Relaxed structures from a DFT study of HCl adsorbed on Si-terminated PtSi(011) (axes b < a < c)

They can include metastable forms and reference structures, such as a clean host or a free molecule. Learned potentials proposed many of the starting structures, and made any amorphous part.

A slab (ClHPt48Si48), relaxed in rev-vdW-DF2 with the first 48 atoms held:
98
Lattice="13.2958 0 0 -5.9615 11.8844 0 0 0 25" pbc="T T F"
Si 6.135 1.099 6
Si 12.101 1.52 6
Si 1.321 4.07 6
Si 7.286 4.491 6
Si -3.494 7.041 6
Si 2.472 7.462 6
Si 4.988 10.012 6
Si -2.342 10.433 6
Pt 3.877 0.831 6.859
Pt 8.06 2.352 6.859
Pt -0.938 3.802 6.859
Pt 3.245 5.323 6.859
Pt 7.544 6.773 6.859
Pt -1.569 8.294 6.859
Pt 2.729 9.744 6.859
Pt 6.912 11.265 6.859
Pt 10.164 0.376 7.21
Pt 1.167 1.826 7.21
Pt 5.35 3.347 7.21
Pt 9.648 4.797 7.21
Pt 0.535 6.318 7.21
Pt 4.834 7.768 7.21
Pt -4.279 9.289 7.21
Pt 0.019 10.739 7.21
Si 7.906 0.108 8.069
Si 10.422 2.658 8.069
Si 3.091 3.079 8.069
Si 5.607 5.629 8.069
Si -1.723 6.051 8.069
Si 0.793 8.601 8.069
Si 6.758 9.022 8.069
Si -4.021 11.572 8.069
Si 4.608 0.151 9.099
Si 7.124 2.701 9.099
Si -0.206 3.122 9.099
Si 2.31 5.672 9.099
Si 8.275 6.093 9.099
Si -2.505 8.643 9.099
Si 3.461 9.065 9.099
Si 5.977 11.615 9.099
Pt 0.567 0.984 9.958
Pt 4.866 2.433 9.958
Pt 9.049 3.955 9.958
Pt 0.051 5.405 9.958
Pt 4.234 6.926 9.958
Pt 8.533 8.376 9.958
Pt -0.58 9.897 9.958
Pt 3.719 11.347 9.958
Pt 6.955 0.475 10.27
Pt 11.176 1.97 10.265
Pt 2.139 3.445 10.267
Pt 6.361 4.941 10.265
Pt -2.676 6.415 10.267
Pt 1.546 7.913 10.266
Pt 5.805 9.386 10.266
Pt -3.268 10.883 10.266
Si 2.845 1.301 11.118
Si 8.946 1.642 11.122
Si -1.97 4.273 11.12
Si 4.127 4.615 11.118
Si 6.512 7.244 11.12
Si -0.685 7.582 11.122
Si 1.698 10.215 11.122
Si 7.796 10.554 11.12
Si -0.439 1.226 12.288
Si 5.534 1.64 12.286
Si 8.045 4.195 12.286
Si 0.717 4.619 12.289
Si 3.23 7.17 12.289
Si 9.201 7.586 12.288
Si -1.584 10.138 12.289
Si 4.386 10.557 12.288
Pt 10.531 0.985 13.044
Pt 1.541 2.43 13.044
Pt 5.719 3.952 13.042
Pt 10.025 5.397 13.049
Pt 0.905 6.927 13.049
Pt 5.212 8.37 13.048
Pt -3.91 9.896 13.048
Pt 0.396 11.339 13.05
Pt 3.573 0.427 13.198
Pt 7.828 1.901 13.211
Pt -1.238 3.4 13.2
Pt 3.021 4.875 13.199
Pt 7.244 6.369 13.198
Pt -1.795 7.844 13.2
Pt 2.429 9.343 13.201
Pt 6.687 10.816 13.198
Si 3.805 2.718 14.147
Si 1.293 0.17 14.166
Si 9.777 3.142 14.161
Si -1 5.691 14.165
Si 4.964 6.112 14.165
Si 7.482 8.661 14.162
Si 0.147 9.085 14.166
Si 2.67 11.632 14.167
H 6.925 2.417 15.65
Cl 6.393 2.474 16.845

A slab (ClHPt48Si48), relaxed in rev-vdW-DF2 with the first 48 atoms held:
98
Lattice="13.2958 0 0 -5.9615 11.8844 0 0 0 25" pbc="T T F"
Si 6.135 1.099 6
Si 12.101 1.52 6
Si 1.321 4.07 6
Si 7.286 4.491 6
Si -3.494 7.041 6
Si 2.472 7.462 6
Si 4.988 10.012 6
Si -2.342 10.433 6
Pt 3.877 0.831 6.859
Pt 8.06 2.352 6.859
Pt -0.938 3.802 6.859
Pt 3.245 5.323 6.859
Pt 7.544 6.773 6.859
Pt -1.569 8.294 6.859
Pt 2.729 9.744 6.859
Pt 6.912 11.265 6.859
Pt 10.164 0.376 7.21
Pt 1.167 1.826 7.21
Pt 5.35 3.347 7.21
Pt 9.648 4.797 7.21
Pt 0.535 6.318 7.21
Pt 4.834 7.768 7.21
Pt -4.279 9.289 7.21
Pt 0.019 10.739 7.21
Si 7.906 0.108 8.069
Si 10.422 2.658 8.069
Si 3.091 3.079 8.069
Si 5.607 5.629 8.069
Si -1.723 6.051 8.069
Si 0.793 8.601 8.069
Si 6.758 9.022 8.069
Si -4.021 11.572 8.069
Si 4.608 0.151 9.099
Si 7.124 2.701 9.099
Si -0.206 3.122 9.099
Si 2.31 5.672 9.099
Si 8.275 6.093 9.099
Si -2.505 8.643 9.099
Si 3.461 9.065 9.099
Si 5.977 11.615 9.099
Pt 0.567 0.984 9.958
Pt 4.866 2.433 9.958
Pt 9.049 3.955 9.958
Pt 0.051 5.405 9.958
Pt 4.234 6.926 9.958
Pt 8.533 8.376 9.958
Pt -0.58 9.897 9.958
Pt 3.719 11.347 9.958
Pt 6.953 0.474 10.267
Pt 11.175 1.97 10.267
Pt 2.139 3.445 10.266
Pt 6.361 4.94 10.265
Pt -2.675 6.416 10.266
Pt 1.546 7.912 10.266
Pt 5.806 9.386 10.27
Pt -3.269 10.883 10.266
Si 2.844 1.302 11.121
Si 8.943 1.642 11.119
Si -1.97 4.273 11.121
Si 4.129 4.613 11.121
Si 6.519 7.242 11.115
Si -0.685 7.583 11.121
Si 1.697 10.216 11.117
Si 7.796 10.554 11.121
Si -0.436 1.229 12.29
Si 5.531 1.648 12.288
Si 8.045 4.204 12.287
Si 0.72 4.618 12.289
Si 3.23 7.171 12.287
Si 9.202 7.589 12.287
Si -1.583 10.142 12.288
Si 4.389 10.562 12.284
Pt 10.533 0.987 13.049
Pt 1.546 2.431 13.048
Pt 5.72 3.958 13.046
Pt 10.027 5.403 13.047
Pt 0.905 6.928 13.048
Pt -3.908 9.9 13.048
Pt 0.397 11.346 13.049
Pt 5.203 8.38 13.061
Pt 3.577 0.431 13.2
Pt 7.833 1.91 13.196
Pt -1.238 3.401 13.2
Pt 3.021 4.877 13.2
Pt 7.241 6.377 13.199
Pt -1.792 7.848 13.199
Pt 2.426 9.346 13.197
Pt 6.689 10.819 13.201
Si 1.296 0.175 14.163
Si 3.814 2.722 14.166
Si 9.776 3.148 14.166
Si -0.999 5.693 14.163
Si 4.963 6.111 14.164
Si 7.491 8.662 14.165
Si 0.148 9.086 14.166
Si 2.665 11.643 14.15
H 4.639 8.998 15.513
Cl 4.436 9.309 16.772

A slab (ClHPt48Si48), relaxed in rev-vdW-DF2 with the first 48 atoms held:
98
Lattice="13.2958 0 0 -5.9615 11.8844 0 0 0 25" pbc="T T F"
Si 6.135 1.099 6
Si 12.101 1.52 6
Si 1.321 4.07 6
Si 7.286 4.491 6
Si -3.494 7.041 6
Si 2.472 7.462 6
Si 4.988 10.012 6
Si -2.342 10.433 6
Pt 3.877 0.831 6.859
Pt 8.06 2.352 6.859
Pt -0.938 3.802 6.859
Pt 3.245 5.323 6.859
Pt 7.544 6.773 6.859
Pt -1.569 8.294 6.859
Pt 2.729 9.744 6.859
Pt 6.912 11.265 6.859
Pt 10.164 0.376 7.21
Pt 1.167 1.826 7.21
Pt 5.35 3.347 7.21
Pt 9.648 4.797 7.21
Pt 0.535 6.318 7.21
Pt 4.834 7.768 7.21
Pt -4.279 9.289 7.21
Pt 0.019 10.739 7.21
Si 7.906 0.108 8.069
Si 10.422 2.658 8.069
Si 3.091 3.079 8.069
Si 5.607 5.629 8.069
Si -1.723 6.051 8.069
Si 0.793 8.601 8.069
Si 6.758 9.022 8.069
Si -4.021 11.572 8.069
Si 4.608 0.151 9.099
Si 7.124 2.701 9.099
Si -0.206 3.122 9.099
Si 2.31 5.672 9.099
Si 8.275 6.093 9.099
Si -2.505 8.643 9.099
Si 3.461 9.065 9.099
Si 5.977 11.615 9.099
Pt 0.567 0.984 9.958
Pt 4.866 2.433 9.958
Pt 9.049 3.955 9.958
Pt 0.051 5.405 9.958
Pt 4.234 6.926 9.958
Pt 8.533 8.376 9.958
Pt -0.58 9.897 9.958
Pt 3.719 11.347 9.958
Pt 6.955 0.474 10.263
Pt 11.175 1.971 10.266
Pt 2.138 3.444 10.266
Pt 6.36 4.942 10.266
Pt -2.676 6.415 10.266
Pt 1.548 7.911 10.265
Pt 5.805 9.387 10.265
Pt -3.267 10.884 10.264
Si 2.844 1.302 11.119
Si 8.943 1.642 11.121
Si -1.97 4.273 11.121
Si 4.128 4.613 11.119
Si 6.511 7.245 11.12
Si -0.683 7.583 11.12
Si 1.696 10.214 11.123
Si 7.796 10.555 11.119
Si -0.439 1.23 12.289
Si 5.533 1.649 12.287
Si 8.044 4.2 12.289
Si 0.717 4.62 12.29
Si 3.225 7.175 12.288
Si 9.199 7.588 12.287
Si -1.58 10.14 12.292
Si 4.383 10.561 12.29
Pt 10.532 0.987 13.05
Pt 5.717 3.959 13.049
Pt 10.024 5.4 13.048
Pt 5.209 8.373 13.046
Pt -3.912 9.901 13.041
Pt 0.4 11.348 13.035
Pt 1.543 2.432 13.05
Pt 0.901 6.93 13.057
Pt 3.574 0.432 13.196
Pt 7.834 1.908 13.2
Pt -1.239 3.403 13.202
Pt 3.019 4.88 13.196
Pt 7.242 6.374 13.2
Pt -1.797 7.846 13.192
Pt 2.426 9.344 13.205
Pt 6.684 10.819 13.196
Si 1.292 0.171 14.163
Si 3.813 2.724 14.159
Si 9.775 3.145 14.165
Si -1.001 5.697 14.159
Si 4.96 6.118 14.163
Si 7.482 8.666 14.159
Si 0.149 9.086 14.189
Si 2.659 11.634 14.157
H -1.152 10.143 16.008
Cl -1.848 10.849 16.873

A slab (ClHPt48Si48), relaxed in rev-vdW-DF2 with the first 48 atoms held:
98
Lattice="13.2958 0 0 -5.9615 11.8844 0 0 0 25" pbc="T T F"
Si 6.135 1.099 6
Si 12.101 1.52 6
Si 1.321 4.07 6
Si 7.286 4.491 6
Si -3.494 7.041 6
Si 2.472 7.462 6
Si 4.988 10.012 6
Si -2.342 10.433 6
Pt 3.877 0.831 6.859
Pt 8.06 2.352 6.859
Pt -0.938 3.802 6.859
Pt 3.245 5.323 6.859
Pt 7.544 6.773 6.859
Pt -1.569 8.294 6.859
Pt 2.729 9.744 6.859
Pt 6.912 11.265 6.859
Pt 10.164 0.376 7.21
Pt 1.167 1.826 7.21
Pt 5.35 3.347 7.21
Pt 9.648 4.797 7.21
Pt 0.535 6.318 7.21
Pt 4.834 7.768 7.21
Pt -4.279 9.289 7.21
Pt 0.019 10.739 7.21
Si 7.906 0.108 8.069
Si 10.422 2.658 8.069
Si 3.091 3.079 8.069
Si 5.607 5.629 8.069
Si -1.723 6.051 8.069
Si 0.793 8.601 8.069
Si 6.758 9.022 8.069
Si -4.021 11.572 8.069
Si 4.608 0.151 9.099
Si 7.124 2.701 9.099
Si -0.206 3.122 9.099
Si 2.31 5.672 9.099
Si 8.275 6.093 9.099
Si -2.505 8.643 9.099
Si 3.461 9.065 9.099
Si 5.977 11.615 9.099
Pt 0.567 0.984 9.958
Pt 4.866 2.433 9.958
Pt 9.049 3.955 9.958
Pt 0.051 5.405 9.958
Pt 4.234 6.926 9.958
Pt 8.533 8.376 9.958
Pt -0.58 9.897 9.958
Pt 3.719 11.347 9.958
Pt 6.953 0.473 10.266
Pt 11.175 1.97 10.266
Pt 2.139 3.443 10.27
Pt 6.36 4.941 10.266
Pt -2.676 6.416 10.266
Pt 1.546 7.912 10.267
Pt 5.806 9.387 10.266
Pt -3.268 10.883 10.265
Si 2.851 1.3 11.116
Si 8.944 1.641 11.121
Si -1.971 4.273 11.117
Si 4.129 4.612 11.122
Si 6.511 7.244 11.121
Si -0.686 7.584 11.119
Si 1.697 10.215 11.12
Si 7.796 10.555 11.121
Si -0.437 1.229 12.288
Si 5.535 1.647 12.287
Si 8.046 4.2 12.288
Si 0.721 4.62 12.284
Si 3.231 7.171 12.29
Si 9.198 7.591 12.289
Si -1.584 10.146 12.287
Si 4.387 10.56 12.289
Pt 10.534 0.985 13.048
Pt 5.721 3.957 13.048
Pt 10.025 5.403 13.049
Pt 0.904 6.929 13.049
Pt 5.213 8.373 13.048
Pt -3.909 9.901 13.046
Pt 0.399 11.345 13.047
Pt 1.536 2.438 13.062
Pt 3.573 0.435 13.199
Pt 7.836 1.906 13.199
Pt -1.242 3.404 13.197
Pt 3.022 4.877 13.201
Pt 7.244 6.373 13.2
Pt -1.796 7.852 13.195
Pt 2.429 9.343 13.2
Pt 6.688 10.819 13.201
Si 1.295 0.169 14.164
Si 3.824 2.719 14.165
Si 9.776 3.144 14.166
Si -1.002 5.7 14.15
Si 4.963 6.117 14.164
Si 7.481 8.664 14.166
Si 0.147 9.09 14.166
Si 2.668 11.635 14.163
H 0.967 3.049 15.515
Cl 0.758 3.356 16.774

A slab (ClHPt48Si48), relaxed in rev-vdW-DF2 with the first 48 atoms held:
98
Lattice="13.2958 0 0 -5.9615 11.8844 0 0 0 25" pbc="T T F"
Si 6.135 1.099 6
Si 12.101 1.52 6
Si 1.321 4.07 6
Si 7.286 4.491 6
Si -3.494 7.041 6
Si 2.472 7.462 6
Si 4.988 10.012 6
Si -2.342 10.433 6
Pt 3.877 0.831 6.859
Pt 8.06 2.352 6.859
Pt -0.938 3.802 6.859
Pt 3.245 5.323 6.859
Pt 7.544 6.773 6.859
Pt -1.569 8.294 6.859
Pt 2.729 9.744 6.859
Pt 6.912 11.265 6.859
Pt 10.164 0.376 7.21
Pt 1.167 1.826 7.21
Pt 5.35 3.347 7.21
Pt 9.648 4.797 7.21
Pt 0.535 6.318 7.21
Pt 4.834 7.768 7.21
Pt -4.279 9.289 7.21
Pt 0.019 10.739 7.21
Si 7.906 0.108 8.069
Si 10.422 2.658 8.069
Si 3.091 3.079 8.069
Si 5.607 5.629 8.069
Si -1.723 6.051 8.069
Si 0.793 8.601 8.069
Si 6.758 9.022 8.069
Si -4.021 11.572 8.069
Si 4.608 0.151 9.099
Si 7.124 2.701 9.099
Si -0.206 3.122 9.099
Si 2.31 5.672 9.099
Si 8.275 6.093 9.099
Si -2.505 8.643 9.099
Si 3.461 9.065 9.099
Si 5.977 11.615 9.099
Pt 0.567 0.984 9.958
Pt 4.866 2.433 9.958
Pt 9.049 3.955 9.958
Pt 0.051 5.405 9.958
Pt 4.234 6.926 9.958
Pt 8.533 8.376 9.958
Pt -0.58 9.897 9.958
Pt 3.719 11.347 9.958
Pt 6.953 0.474 10.266
Pt 11.175 1.969 10.265
Pt 2.139 3.445 10.266
Pt 6.361 4.941 10.266
Pt -2.676 6.414 10.27
Pt 1.546 7.912 10.267
Pt 5.805 9.387 10.266
Pt -3.268 10.883 10.267
Si 2.845 1.302 11.12
Si 8.943 1.642 11.121
Si -1.963 4.271 11.115
Si 4.129 4.612 11.121
Si 6.511 7.245 11.117
Si -0.686 7.583 11.122
Si 1.697 10.215 11.121
Si 7.796 10.555 11.119
Si -0.436 1.232 12.287
Si 5.534 1.646 12.289
Si 8.045 4.2 12.288
Si 0.721 4.618 12.287
Si 3.231 7.171 12.288
Si 9.202 7.591 12.284
Si -1.583 10.142 12.29
Si 4.384 10.561 12.288
Pt 10.534 0.986 13.046
Pt 1.546 2.431 13.047
Pt 5.72 3.956 13.048
Pt 0.906 6.928 13.048
Pt 5.211 8.374 13.049
Pt -3.91 9.9 13.049
Pt 0.398 11.344 13.048
Pt 10.017 5.409 13.061
Pt 3.576 0.43 13.2
Pt 7.836 1.906 13.2
Pt -1.241 3.405 13.198
Pt 3.022 4.876 13.2
Pt 7.24 6.375 13.197
Pt -1.793 7.847 13.201
Pt 2.43 9.344 13.2
Pt 6.686 10.822 13.196
Si 1.295 0.176 14.165
Si 3.815 2.721 14.163
Si 9.777 3.138 14.163
Si -0.991 5.69 14.165
Si 4.962 6.114 14.166
Si 7.479 8.671 14.152
Si 0.148 9.087 14.164
Si 2.667 11.635 14.165
H 9.434 5.984 15.515
Cl 9.214 6.25 16.782
